Relaxed structures from a DFT study of interstitial Li inside the layer in free-standing monolayer 2H-MoTe2

They can include metastable forms and reference structures, such as a clean host or a free molecule. Learned potentials proposed many of the starting structures, and made any amorphous part.

A slab (LiMo36Te72, charge -2, net moment 5 μB), relaxed in r2SCAN+rVV10:
109
Lattice="21.2375 0 0 -10.6187 18.3922 0 0 0 20" pbc="T T F"
Te -1.764 5.325 8.106
Te 1.777 5.257 8.134
Te 6.97 14.232 8.146
Te 5.143 17.248 8.1
Te -5.191 17.303 8.134
Te 7.08 2.025 8.207
Te 10.627 2.032 8.202
Te 14.183 1.984 8.233
Te 0.01 2.245 8.214
Te 5.303 5.101 8.214
Te 8.858 5.094 8.217
Te 12.419 5.086 8.217
Te 15.983 5.115 8.228
Te -3.544 8.247 8.191
Te 3.558 8.2 8.205
Te 7.093 8.161 8.202
Te 10.63 8.164 8.214
Te 14.165 8.167 8.204
Te 0.008 8.257 8.211
Te -5.294 11.233 8.2
Te 1.76 11.244 8.189
Te 5.298 11.211 8.202
Te 8.85 11.238 8.215
Te 12.397 11.237 8.206
Te -1.762 11.262 8.189
Te -6.985 14.238 8.162
Te -3.503 14.277 8.2
Te -0.015 14.282 8.188
Te 3.477 14.252 8.211
Te -8.675 17.239 8.153
Te 1.715 17.33 8.192
Te 8.756 17.25 8.238
Te -1.753 17.351 8.206
Te 3.499 1.989 8.291
Te 17.784 1.979 8.302
Te 10.633 14.346 8.27
Li 1.148 0.513 9.998
Mo 19.731 0.857 10
Mo 8.857 3.039 10
Mo 12.394 3.032 10
Mo 5.332 3.059 10
Mo 15.936 3.063 10
Mo 1.805 3.357 10
Mo -1.728 3.49 10
Mo 7.079 6.128 10
Mo 10.638 6.115 10
Mo 14.186 6.134 10
Mo -3.477 6.244 10
Mo 0 6.225 10
Mo 3.534 6.17 10
Mo -5.311 9.208 10
Mo 1.79 9.237 10
Mo 5.327 9.187 10
Mo 8.849 9.185 10
Mo 12.405 9.192 10
Mo -1.78 9.258 10
Mo -7.044 12.237 10
Mo -3.518 12.25 10
Mo 3.516 12.218 10
Mo 7.042 12.24 10
Mo 10.631 12.236 10
Mo -0.002 12.261 10
Mo -8.657 15.228 10
Mo 8.656 15.158 10
Mo -5.246 15.295 10
Mo -1.751 15.3 10
Mo 1.714 15.296 10
Mo 5.23 15.278 10
Mo 6.754 18.106 10
Mo -6.849 18.216 10
Mo 3.488 18.266 10
Mo -3.512 18.36 10
Mo -0.004 18.382 10
Te 3.499 1.989 11.709
Te 17.784 1.979 11.698
Te 10.633 14.346 11.73
Te 7.08 2.025 11.793
Te 10.627 2.032 11.798
Te 14.183 1.984 11.767
Te 0.01 2.245 11.785
Te 5.303 5.101 11.786
Te 8.858 5.094 11.783
Te 12.419 5.086 11.783
Te 15.983 5.115 11.772
Te -3.544 8.246 11.809
Te 3.558 8.2 11.795
Te 7.093 8.161 11.798
Te 10.63 8.164 11.786
Te 14.165 8.167 11.796
Te 0.008 8.257 11.789
Te -5.294 11.233 11.8
Te 1.76 11.244 11.811
Te 5.298 11.211 11.798
Te 8.85 11.238 11.785
Te 12.397 11.237 11.795
Te -1.762 11.262 11.811
Te -6.985 14.238 11.838
Te -3.503 14.277 11.8
Te -0.015 14.282 11.812
Te 3.477 14.252 11.789
Te -8.676 17.239 11.845
Te 1.715 17.33 11.808
Te 8.756 17.25 11.761
Te -1.753 17.351 11.794
Te -1.764 5.325 11.894
Te 1.777 5.257 11.866
Te 6.97 14.232 11.854
Te 5.143 17.248 11.9
Te -5.192 17.303 11.866

A slab (LiMo36Te72, charge -2, net moment 1 μB), relaxed in HSE06:
109
Lattice="21.0747 0 0 -10.5374 18.2512 0 0 0 20" pbc="T T F"
Te -0.003 2.185 8.097
Te -6.889 14.112 8.098
Te 6.896 14.12 8.081
Te 7.008 2.017 8.225
Te 10.534 2.025 8.223
Te 14.06 2.018 8.233
Te 17.569 2.045 8.205
Te 3.483 2.061 8.237
Te -1.765 5.105 8.235
Te 1.759 5.128 8.207
Te 5.268 5.082 8.216
Te 8.777 5.069 8.223
Te 12.289 5.067 8.215
Te 15.8 5.077 8.214
Te -3.506 8.115 8.206
Te -0.003 8.13 8.209
Te 3.502 8.12 8.214
Te 7.017 8.112 8.209
Te 10.533 8.126 8.234
Te 14.053 8.103 8.215
Te -5.241 11.128 8.236
Te -1.74 11.139 8.21
Te 1.742 11.144 8.205
Te 5.235 11.13 8.224
Te 8.756 11.17 8.227
Te 12.313 11.15 8.206
Te -3.458 14.166 8.208
Te 0.004 14.181 8.214
Te 3.476 14.177 8.223
Te -5.253 17.192 8.238
Te -1.745 17.229 8.216
Te 1.754 17.23 8.209
Te 5.27 17.207 8.227
Te 10.559 14.209 8.31
Te -8.763 17.246 8.279
Te 8.804 17.246 8.31
Mo 3.556 0.024 10
Mo 17.519 0.052 9.999
Mo 0.056 0.369 9.997
Mo 8.772 3.036 10.004
Mo 12.291 3.045 10.003
Mo -1.735 3.063 10.001
Mo 1.683 3.133 10.002
Mo 5.264 3.068 10.003
Mo 15.823 3.061 10.002
Mo 0.011 6.13 10.004
Mo 3.515 6.107 10.005
Mo 7.021 6.095 10.004
Mo 10.538 6.08 10.004
Mo 14.041 6.079 10.004
Mo 17.541 6.112 10.004
Mo -1.755 9.125 10.006
Mo 1.744 9.136 10.005
Mo 5.257 9.104 10.004
Mo 8.748 9.13 10.003
Mo 12.319 9.131 10.003
Mo 15.82 9.092 10.005
Mo 3.471 12.143 10.004
Mo 10.562 12.103 10
Mo -6.995 12.174 10.002
Mo -3.465 12.152 10.005
Mo 0.004 12.15 10.005
Mo 6.954 12.196 10.001
Mo 8.448 15.017 9.997
Mo -8.431 15.074 9.998
Mo -5.224 15.097 10.003
Mo 5.258 15.133 10.001
Mo -1.733 15.198 10.005
Mo 1.733 15.209 10.004
Li 10.507 16.203 9.996
Mo -3.49 18.233 10.003
Mo 0.009 18.242 10.004
Mo 3.5 18.221 10.002
Te 10.559 14.212 11.685
Te -8.766 17.246 11.717
Te 8.806 17.245 11.684
Te 7.008 2.017 11.782
Te 10.535 2.025 11.785
Te 14.061 2.017 11.772
Te 17.569 2.043 11.797
Te 3.482 2.059 11.766
Te -1.765 5.102 11.772
Te 1.758 5.126 11.8
Te 5.268 5.081 11.792
Te 8.777 5.069 11.785
Te 12.288 5.067 11.793
Te 15.8 5.076 11.793
Te -3.507 8.114 11.804
Te -0.003 8.129 11.801
Te 3.503 8.12 11.795
Te 7.018 8.113 11.798
Te 10.533 8.127 11.772
Te 14.052 8.103 11.793
Te -5.243 11.129 11.773
Te -1.74 11.14 11.801
Te 1.743 11.145 11.806
Te 5.237 11.131 11.783
Te 8.757 11.172 11.776
Te 12.311 11.152 11.798
Te -3.46 14.167 11.801
Te 0.004 14.181 11.796
Te 3.478 14.178 11.783
Te -5.255 17.193 11.766
Te -1.746 17.23 11.792
Te 1.755 17.231 11.798
Te 5.272 17.208 11.775
Te -0.004 2.18 11.903
Te -6.894 14.115 11.904
Te 6.9 14.123 11.919

A slab (LiMo36Te72, net moment 1 μB), relaxed in r2SCAN+rVV10:
109
Lattice="21.2375 0 0 -10.6187 18.3922 0 0 0 20" pbc="T T F"
Li 0.009 0 7.366
Te 7.104 2.042 9.036
Te 10.624 2.043 9.035
Te 14.145 2.042 9.024
Te 17.68 2.04 9.009
Te 3.589 2.073 8.994
Te -1.775 5.118 9.017
Te 1.789 5.146 9.003
Te 5.321 5.127 9.037
Te 8.856 5.113 9.03
Te 12.389 5.112 9.034
Te 15.926 5.112 9.032
Te -3.543 8.178 9.032
Te -0.001 8.175 9.039
Te 3.542 8.188 9.026
Te 7.082 8.178 9.035
Te 10.621 8.174 9.034
Te 14.158 8.176 9.031
Te -5.309 11.237 9.031
Te -1.773 11.237 9.031
Te 1.762 11.238 9.034
Te 5.296 11.229 9.028
Te 8.842 11.23 9.024
Te 12.39 11.24 9.034
Te -7.074 14.301 9.016
Te -3.539 14.303 9.041
Te -0.004 14.297 9.034
Te 3.522 14.294 9.026
Te 7.048 14.268 9.023
Te 10.61 14.295 9.007
Te 8.732 17.305 8.962
Te -5.258 17.366 8.997
Te -1.752 17.364 9.025
Te 1.755 17.361 9.028
Te 5.259 17.36 9.021
Te 0.03 2.076 9.07
Te -8.806 17.395 9.083
Mo 14.134 -0.001 10.821
Mo 3.665 0.054 10.804
Mo 1.866 3.128 10.803
Mo 5.328 3.071 10.816
Mo 8.863 3.074 10.828
Mo 12.393 3.067 10.827
Mo 15.923 3.053 10.813
Mo 19.435 3.074 10.802
Mo -3.534 6.132 10.822
Mo 0.006 6.113 10.818
Mo 7.094 6.138 10.828
Mo 10.62 6.132 10.829
Mo 14.158 6.135 10.827
Mo 3.533 6.155 10.823
Mo -1.777 9.198 10.828
Mo 1.775 9.198 10.828
Mo 5.305 9.198 10.829
Mo 8.853 9.2 10.827
Mo 12.391 9.195 10.827
Mo 15.924 9.196 10.828
Mo 7.068 12.24 10.822
Mo -7.073 12.271 10.822
Mo -3.541 12.253 10.828
Mo -0.007 12.256 10.83
Mo 3.534 12.258 10.827
Mo 10.604 12.268 10.813
Mo -5.321 15.344 10.818
Mo -1.762 15.33 10.828
Mo 1.765 15.32 10.827
Mo 5.291 15.317 10.816
Mo 8.826 15.311 10.799
Mo 12.381 15.295 10.802
Mo 10.459 18.317 10.776
Mo -3.515 18.372 10.823
Mo 0.002 18.387 10.829
Mo 7.048 18.377 10.799
Te 0.029 2.02 12.533
Te -8.855 17.422 12.522
Te 7.092 2.041 12.61
Te 10.625 2.044 12.622
Te 14.158 2.042 12.618
Te 17.696 2.028 12.601
Te 3.569 2.063 12.623
Te -1.767 5.093 12.613
Te 1.781 5.122 12.627
Te 5.315 5.117 12.609
Te 8.854 5.112 12.627
Te 12.391 5.111 12.622
Te 15.932 5.101 12.61
Te -3.542 8.17 12.621
Te -0.002 8.164 12.61
Te 3.541 8.181 12.628
Te 7.083 8.178 12.622
Te 10.621 8.177 12.622
Te 14.158 8.175 12.625
Te -5.315 11.242 12.622
Te -1.774 11.236 12.627
Te 1.765 11.237 12.624
Te 5.302 11.235 12.625
Te 8.848 11.242 12.619
Te 12.383 11.251 12.608
Te -7.091 14.32 12.614
Te -3.548 14.308 12.609
Te -0.003 14.299 12.624
Te 3.533 14.3 12.622
Te 7.067 14.29 12.603
Te 10.607 14.315 12.603
Te 8.786 17.337 12.626
Te -5.282 17.372 12.634
Te -1.759 17.366 12.629
Te 1.763 17.364 12.625
Te 5.288 17.366 12.606

A slab (LiMo36Te72, net moment 1 μB), relaxed in HSE06:
109
Lattice="21.0747 0 0 -10.5374 18.2512 0 0 0 20" pbc="T T F"
Li 0.024 0.001 7.371
Te 8.663 17.177 8.94
Te 3.546 2.05 9.004
Te 7.047 2.018 9.02
Te 10.542 2.027 9.015
Te 14.033 2.029 9.007
Te 17.536 2.028 8.995
Te 0.01 2.074 9.046
Te -1.768 5.088 9.005
Te 1.768 5.12 8.979
Te 5.276 5.083 9.017
Te 8.784 5.071 9.017
Te 12.291 5.075 9.019
Te 15.799 5.077 9.018
Te -3.519 8.12 9.018
Te -0.004 8.117 9.022
Te 3.515 8.124 9.012
Te 7.028 8.115 9.017
Te 10.539 8.113 9.017
Te 14.047 8.116 9.018
Te 5.258 11.144 9.009
Te 8.776 11.145 9.006
Te -5.267 11.151 9.015
Te -1.756 11.151 9.016
Te 1.752 11.151 9.017
Te 12.296 11.157 9.024
Te -7.013 14.193 9.003
Te -3.505 14.187 9.028
Te 0.002 14.185 9.014
Te 3.499 14.184 9.007
Te 7 14.162 9.009
Te 10.533 14.189 8.99
Te -5.192 17.215 8.959
Te -1.729 17.227 9.009
Te 1.746 17.228 9.01
Te 5.218 17.229 9.001
Te -8.737 17.268 9.082
Mo 3.688 0.001 10.784
Mo 14.028 0 10.796
Mo 8.795 3.042 10.803
Mo 12.293 3.044 10.803
Mo 15.794 3.033 10.791
Mo 1.805 3.134 10.782
Mo 5.293 3.051 10.793
Mo 19.276 3.057 10.78
Mo -3.513 6.092 10.801
Mo 0.004 6.076 10.796
Mo 3.504 6.103 10.799
Mo 7.031 6.092 10.803
Mo 10.536 6.088 10.805
Mo 14.046 6.09 10.805
Mo -1.763 9.129 10.807
Mo 1.76 9.128 10.804
Mo 5.268 9.129 10.803
Mo 8.785 9.13 10.802
Mo 12.292 9.125 10.805
Mo 15.799 9.13 10.808
Mo 7.016 12.145 10.796
Mo -7.012 12.179 10.801
Mo -3.511 12.153 10.807
Mo -0.003 12.163 10.806
Mo 3.511 12.164 10.802
Mo 10.519 12.18 10.791
Mo -5.27 15.226 10.796
Mo -1.739 15.208 10.804
Mo 1.755 15.201 10.802
Mo 5.252 15.203 10.79
Mo 8.768 15.2 10.775
Mo 12.287 15.172 10.781
Mo -3.481 18.22 10.799
Mo 0.009 18.248 10.803
Mo 6.989 18.236 10.775
Mo 10.361 18.194 10.755
Te 0.009 2.017 12.515
Te -8.784 17.295 12.485
Te 3.528 2.042 12.57
Te 7.036 2.018 12.578
Te 10.542 2.027 12.592
Te 14.045 2.027 12.588
Te 17.552 2.015 12.57
Te -1.759 5.062 12.583
Te 1.762 5.096 12.608
Te 5.27 5.074 12.581
Te 8.781 5.07 12.592
Te 12.292 5.072 12.591
Te 15.805 5.064 12.582
Te -3.517 8.113 12.594
Te -0.002 8.107 12.584
Te 3.515 8.118 12.594
Te 7.028 8.115 12.59
Te 10.537 8.115 12.593
Te 14.045 8.115 12.596
Te 5.264 11.15 12.593
Te -5.272 11.157 12.597
Te -1.756 11.151 12.598
Te 1.756 11.152 12.592
Te 8.78 11.156 12.589
Te 12.288 11.168 12.576
Te -7.031 14.213 12.585
Te -3.512 14.194 12.578
Te 0.004 14.188 12.595
Te 3.51 14.19 12.589
Te 7.017 14.183 12.568
Te 10.528 14.209 12.576
Te -5.213 17.222 12.629
Te -1.734 17.23 12.597
Te 1.754 17.23 12.592
Te 5.246 17.233 12.576
Te 8.714 17.207 12.602

A slab (LiMo36Te72, charge +2, net moment 1 μB), relaxed in HSE06:
109
Lattice="21.0747 0 0 -10.5374 18.2512 0 0 0 20" pbc="T T F"
Te -1.762 5.229 8.11
Te 1.768 5.175 8.142
Te -6.943 14.135 8.148
Te 6.927 14.138 8.141
Te 5.098 17.144 8.096
Te -5.138 17.183 8.142
Te 7.039 2.02 8.216
Te 10.538 2.036 8.2
Te 14.048 2.014 8.209
Te 0.009 2.168 8.205
Te 5.275 5.077 8.212
Te 8.786 5.071 8.21
Te 12.298 5.066 8.217
Te 15.814 5.067 8.214
Te -3.531 8.141 8.212
Te 3.535 8.13 8.209
Te 7.042 8.106 8.194
Te 10.539 8.114 8.215
Te 14.04 8.107 8.199
Te 0.012 8.155 8.222
Te -5.266 11.143 8.211
Te 5.272 11.133 8.219
Te -1.75 11.155 8.197
Te 1.751 11.152 8.192
Te 8.788 11.159 8.21
Te 12.295 11.158 8.205
Te -3.481 14.174 8.217
Te -0.002 14.179 8.202
Te 3.469 14.154 8.214
Te -8.55 17.118 8.164
Te 8.637 17.133 8.201
Te -1.726 17.227 8.196
Te 1.715 17.231 8.211
Te 3.51 2.002 8.26
Te 17.618 1.972 8.305
Te 10.536 14.258 8.264
Mo 10.526 0.015 10
Li 1.164 0.487 9.993
Mo 19.565 0.814 10
Mo 8.795 3.04 9.999
Mo 12.297 3.023 10
Mo 15.784 3.04 10
Mo 5.286 3.052 9.998
Mo 1.788 3.275 9.998
Mo -1.707 3.404 10
Mo -3.499 6.107 10
Mo 0.007 6.105 10
Mo 3.502 6.102 9.999
Mo 7.031 6.096 9.999
Mo 10.539 6.084 10
Mo 14.061 6.09 10
Mo -1.765 9.148 10
Mo 5.302 9.108 9.999
Mo 8.771 9.134 9.999
Mo 12.304 9.133 9.999
Mo 15.779 9.121 9.999
Mo 1.781 9.154 10
Mo -3.496 12.147 9.999
Mo 3.493 12.136 10
Mo -7.021 12.176 9.998
Mo 0.004 12.156 10
Mo 7.028 12.194 9.999
Mo 10.544 12.16 9.999
Mo -8.595 15.1 9.997
Mo 8.572 15.096 9.999
Mo -5.252 15.193 9.998
Mo -1.73 15.208 9.999
Mo 1.734 15.199 10
Mo 5.241 15.18 10
Mo 6.694 17.977 10
Mo -6.768 18.151 9.997
Mo -3.47 18.215 9.999
Mo 3.49 18.221 10
Te 3.51 2.001 11.736
Te 17.618 1.972 11.695
Te 10.537 14.258 11.733
Te 7.038 2.02 11.782
Te 10.537 2.036 11.799
Te 14.048 2.014 11.791
Te 0.011 2.167 11.793
Te 5.274 5.077 11.785
Te 8.786 5.071 11.789
Te 12.298 5.066 11.782
Te 15.814 5.067 11.787
Te -3.531 8.142 11.788
Te 3.535 8.129 11.789
Te 7.042 8.106 11.805
Te 10.539 8.114 11.784
Te 14.04 8.108 11.801
Te 0.012 8.155 11.777
Te -5.266 11.144 11.787
Te 5.273 11.133 11.78
Te -1.75 11.155 11.802
Te 1.751 11.152 11.807
Te 8.789 11.16 11.788
Te 12.295 11.159 11.793
Te -6.943 14.136 11.848
Te -3.481 14.175 11.78
Te -0.002 14.179 11.797
Te 3.469 14.154 11.786
Te -8.555 17.12 11.825
Te 8.636 17.132 11.799
Te -1.727 17.227 11.803
Te 1.714 17.231 11.789
Te -1.762 5.229 11.89
Te 1.769 5.174 11.856
Te 6.927 14.138 11.858
Te 5.098 17.144 11.904
Te -5.14 17.183 11.854

A slab (LiMo36Te72, charge +1, net moment 4 μB), relaxed in HSE06:
109
Lattice="21.0747 0 0 -10.5374 18.2512 0 0 0 20" pbc="T T F"
Te 0 2.17 8.086
Te -6.899 14.122 8.085
Te 6.902 14.122 8.086
Te 7.023 2.025 8.225
Te 10.538 2.028 8.209
Te 14.053 2.025 8.225
Te 17.568 2.049 8.21
Te 3.507 2.05 8.21
Te -1.769 5.101 8.221
Te 1.77 5.102 8.221
Te 5.275 5.077 8.205
Te 8.783 5.068 8.21
Te 12.293 5.068 8.209
Te 15.801 5.077 8.205
Te -3.504 8.115 8.201
Te 0.001 8.121 8.205
Te 3.505 8.115 8.201
Te 7.021 8.102 8.205
Te 10.538 8.113 8.224
Te 14.054 8.101 8.205
Te -5.246 11.125 8.221
Te -1.747 11.147 8.206
Te 1.749 11.148 8.206
Te 5.248 11.125 8.221
Te 8.759 11.146 8.21
Te 12.317 11.145 8.209
Te -3.476 14.189 8.22
Te 0.001 14.185 8.201
Te 3.479 14.189 8.221
Te -5.25 17.22 8.21
Te -1.746 17.237 8.205
Te 1.747 17.237 8.206
Te 5.252 17.22 8.211
Te 10.54 14.18 8.294
Te -8.768 17.242 8.294
Te 8.77 17.243 8.294
Mo 3.585 0.04 10
Mo 10.538 0 10.001
Mo 17.492 0.04 10
Mo 0.001 0.371 10
Mo 8.789 3.045 10.001
Mo 12.287 3.045 10.001
Mo -1.725 3.063 10
Mo 1.725 3.063 10
Mo 5.256 3.061 10.001
Mo 15.819 3.061 10.001
Mo 0 6.107 10.001
Mo 3.535 6.107 10.001
Mo 7.026 6.082 10.001
Mo 10.538 6.074 10.001
Mo 14.049 6.082 10.001
Mo 17.54 6.107 10.001
Mo -1.752 9.127 10.001
Mo 1.753 9.127 10.001
Mo 5.26 9.094 10.001
Mo 8.758 9.126 10.001
Mo 12.317 9.126 10.001
Mo 15.816 9.093 10.001
Mo 10.539 12.083 10
Mo -6.99 12.182 10
Mo -3.491 12.155 10.001
Mo 0.001 12.162 10.001
Mo 3.493 12.154 10.001
Mo 6.991 12.182 10.001
Mo -8.456 15.021 10
Mo 8.46 15.022 10
Mo -5.264 15.169 10
Mo -1.724 15.215 10.001
Mo 1.725 15.215 10.001
Mo 5.267 15.171 10.001
Li 10.542 16.221 9.995
Mo -3.501 18.229 10.001
Mo 3.503 18.229 10.001
Te 10.54 14.181 11.705
Te -8.769 17.242 11.705
Te 8.772 17.242 11.706
Te 3.507 2.049 11.79
Te 7.023 2.025 11.777
Te 10.538 2.028 11.793
Te 14.053 2.026 11.777
Te 17.569 2.049 11.791
Te -1.769 5.101 11.78
Te 1.769 5.101 11.781
Te 5.275 5.076 11.797
Te 8.783 5.068 11.793
Te 12.293 5.068 11.793
Te 15.801 5.076 11.797
Te -3.504 8.115 11.801
Te 0 8.12 11.796
Te 3.505 8.115 11.801
Te 7.022 8.102 11.797
Te 10.538 8.114 11.777
Te 14.054 8.102 11.796
Te -5.247 11.125 11.78
Te -1.747 11.148 11.796
Te 1.748 11.148 11.796
Te 5.248 11.125 11.781
Te 8.76 11.146 11.792
Te 12.317 11.146 11.791
Te -3.477 14.189 11.781
Te 0 14.185 11.801
Te 3.479 14.189 11.781
Te -5.251 17.219 11.79
Te -1.746 17.237 11.797
Te 1.747 17.237 11.797
Te 5.253 17.22 11.791
Te 0 2.17 11.915
Te -6.899 14.122 11.915
Te 6.902 14.122 11.915

A slab (LiMo36Te72, charge +2, net moment 1 μB), relaxed in rev-vdW-DF2:
109
Lattice="21.2289 0 0 -10.6145 18.3848 0 0 0 20" pbc="T T F"
Te 1.78 5.206 8.124
Te -1.774 5.261 8.083
Te -7.002 14.244 8.137
Te 6.979 14.245 8.127
Te -8.631 17.252 8.144
Te -5.194 17.321 8.122
Te 5.142 17.274 8.065
Te 3.536 2.028 8.221
Te 7.085 2.037 8.193
Te 14.152 2.028 8.186
Te 10.614 2.052 8.176
Te 0.022 2.17 8.188
Te 5.311 5.113 8.193
Te 8.849 5.109 8.187
Te 12.39 5.103 8.196
Te 15.933 5.103 8.19
Te -3.558 8.2 8.19
Te 0.01 8.212 8.2
Te 3.557 8.187 8.188
Te 7.093 8.167 8.171
Te 10.616 8.175 8.192
Te 14.141 8.168 8.176
Te -5.306 11.226 8.186
Te -1.765 11.238 8.176
Te 1.761 11.235 8.169
Te 5.309 11.215 8.196
Te 8.851 11.244 8.187
Te 12.379 11.245 8.187
Te -3.513 14.282 8.197
Te -0.005 14.285 8.178
Te 3.493 14.261 8.193
Te 10.608 14.368 8.234
Te 8.723 17.262 8.172
Te -1.747 17.357 8.177
Te 1.726 17.36 8.19
Te 17.746 1.986 8.288
Mo 10.6 0.019 10
Li 1.149 0.472 9.997
Mo 19.709 0.813 10
Mo 12.386 3.045 10
Mo 5.315 3.067 10
Mo 8.855 3.062 10
Mo 15.9 3.061 10
Mo 1.819 3.282 10
Mo -1.717 3.427 10
Mo -3.522 6.149 10
Mo 0.008 6.143 10
Mo 3.522 6.142 10
Mo 7.081 6.142 10
Mo 10.616 6.129 10
Mo 14.167 6.135 10
Mo -1.78 9.214 10
Mo 1.791 9.221 10
Mo 5.339 9.174 10
Mo 8.835 9.204 10
Mo 12.392 9.201 10
Mo 15.893 9.191 10
Mo -3.528 12.236 10
Mo 0.002 12.249 10
Mo 3.519 12.225 10
Mo -7.071 12.26 10
Mo 7.078 12.277 10
Mo 10.612 12.268 10
Mo -8.687 15.224 9.999
Mo 8.649 15.217 10
Mo -5.294 15.316 10
Mo -1.746 15.321 10
Mo 1.742 15.312 10
Mo 5.279 15.3 10
Mo 6.743 18.102 10
Mo -6.835 18.318 9.999
Mo -3.509 18.357 10
Mo 3.52 18.354 10
Te 17.746 1.986 11.713
Te 3.536 2.028 11.778
Te 7.085 2.037 11.806
Te 14.152 2.028 11.814
Te 10.613 2.052 11.824
Te 0.023 2.17 11.811
Te 5.311 5.113 11.806
Te 8.849 5.109 11.812
Te 12.389 5.103 11.803
Te 15.933 5.103 11.81
Te -3.558 8.2 11.81
Te 0.01 8.212 11.8
Te 3.557 8.187 11.811
Te 7.093 8.167 11.828
Te 10.616 8.175 11.807
Te 14.141 8.168 11.824
Te -5.306 11.226 11.813
Te -1.765 11.238 11.824
Te 1.761 11.235 11.83
Te 5.309 11.215 11.804
Te 8.851 11.244 11.813
Te 12.379 11.245 11.813
Te -3.513 14.282 11.802
Te -0.005 14.285 11.822
Te 3.493 14.261 11.807
Te 10.609 14.368 11.766
Te 8.722 17.262 11.829
Te -1.747 17.357 11.823
Te 1.726 17.36 11.81
Te 1.78 5.206 11.875
Te -1.774 5.261 11.917
Te -7.002 14.244 11.862
Te 6.979 14.245 11.873
Te -8.633 17.253 11.852
Te -5.195 17.321 11.877
Te 5.141 17.274 11.935

A slab (LiMo36Te72, charge +1, net moment 2 μB), relaxed in rev-vdW-DF2:
109
Lattice="21.2289 0 0 -10.6145 18.3848 0 0 0 20" pbc="T T F"
Te -6.953 14.232 8.039
Te -0.006 2.161 8.06
Te 6.963 14.245 8.053
Te 3.53 2.047 8.192
Te 7.072 2.036 8.198
Te 10.611 2.047 8.185
Te 14.151 2.042 8.197
Te 17.691 2.06 8.19
Te -1.782 5.126 8.199
Te 1.78 5.118 8.203
Te 5.317 5.108 8.18
Te 8.848 5.107 8.186
Te 12.378 5.108 8.186
Te 15.91 5.113 8.182
Te -3.533 8.171 8.182
Te 0.003 8.174 8.182
Te 3.538 8.17 8.183
Te 7.079 8.164 8.179
Te 10.616 8.182 8.198
Te 14.153 8.165 8.179
Te -5.29 11.214 8.203
Te -1.757 11.227 8.181
Te 1.765 11.228 8.182
Te 5.3 11.22 8.205
Te 8.835 11.246 8.192
Te 12.404 11.244 8.191
Te -3.507 14.294 8.201
Te 0.002 14.292 8.181
Te 3.511 14.297 8.198
Te -5.298 17.342 8.189
Te 5.289 17.35 8.189
Te -1.761 17.365 8.18
Te 1.757 17.368 8.182
Te 10.613 14.322 8.258
Te -8.858 17.36 8.262
Te 8.836 17.37 8.265
Mo 3.582 0.013 10
Mo 10.611 0.006 9.999
Mo 17.636 0.027 10
Mo -0.008 0.348 10.001
Mo 1.721 3.045 10
Mo -1.729 3.061 10
Mo 5.294 3.075 9.999
Mo 8.845 3.066 9.999
Mo 12.377 3.068 9.999
Mo 15.926 3.081 9.999
Mo -0.001 6.143 9.999
Mo 3.562 6.134 9.999
Mo 7.081 6.128 9.999
Mo 10.613 6.13 9.999
Mo 14.145 6.131 9.999
Mo 17.669 6.138 9.999
Mo -1.764 9.19 9.999
Mo 1.769 9.191 9.999
Mo 5.313 9.168 9.999
Mo 8.826 9.204 9.999
Mo 12.408 9.204 9.999
Mo 15.923 9.165 9.999
Mo -3.514 12.243 9.999
Mo 3.52 12.248 9.999
Mo 10.621 12.22 10
Mo -7.052 12.307 10
Mo 0.003 12.251 9.999
Mo 7.066 12.313 10
Mo -8.495 15.118 10.001
Mo 8.524 15.143 10.001
Mo -5.329 15.274 10
Mo -1.743 15.33 9.999
Mo 1.747 15.331 9.999
Mo 5.324 15.283 10
Li 10.649 16.3 10.001
Mo -3.532 18.36 9.999
Mo 3.525 18.369 9.999
Te 10.613 14.321 11.744
Te -8.857 17.36 11.74
Te 8.836 17.37 11.736
Te 3.53 2.048 11.808
Te 7.072 2.037 11.801
Te 10.611 2.047 11.812
Te 14.15 2.043 11.802
Te 17.691 2.06 11.81
Te -1.782 5.127 11.799
Te 1.78 5.119 11.795
Te 5.317 5.109 11.818
Te 8.848 5.107 11.811
Te 12.378 5.108 11.812
Te 15.91 5.114 11.816
Te -3.533 8.171 11.816
Te 0.003 8.174 11.815
Te 3.538 8.17 11.814
Te 7.079 8.164 11.819
Te 10.616 8.182 11.8
Te 14.154 8.165 11.819
Te -5.289 11.213 11.795
Te -1.757 11.227 11.816
Te 1.765 11.228 11.816
Te 5.299 11.219 11.793
Te 8.835 11.245 11.807
Te 12.404 11.243 11.808
Te -3.506 14.294 11.798
Te 0.002 14.292 11.817
Te 3.51 14.297 11.8
Te -5.297 17.342 11.81
Te 5.288 17.35 11.811
Te -1.761 17.365 11.818
Te 1.757 17.368 11.816
Te -0.006 2.163 11.941
Te 6.962 14.244 11.948
Te -6.952 14.231 11.961
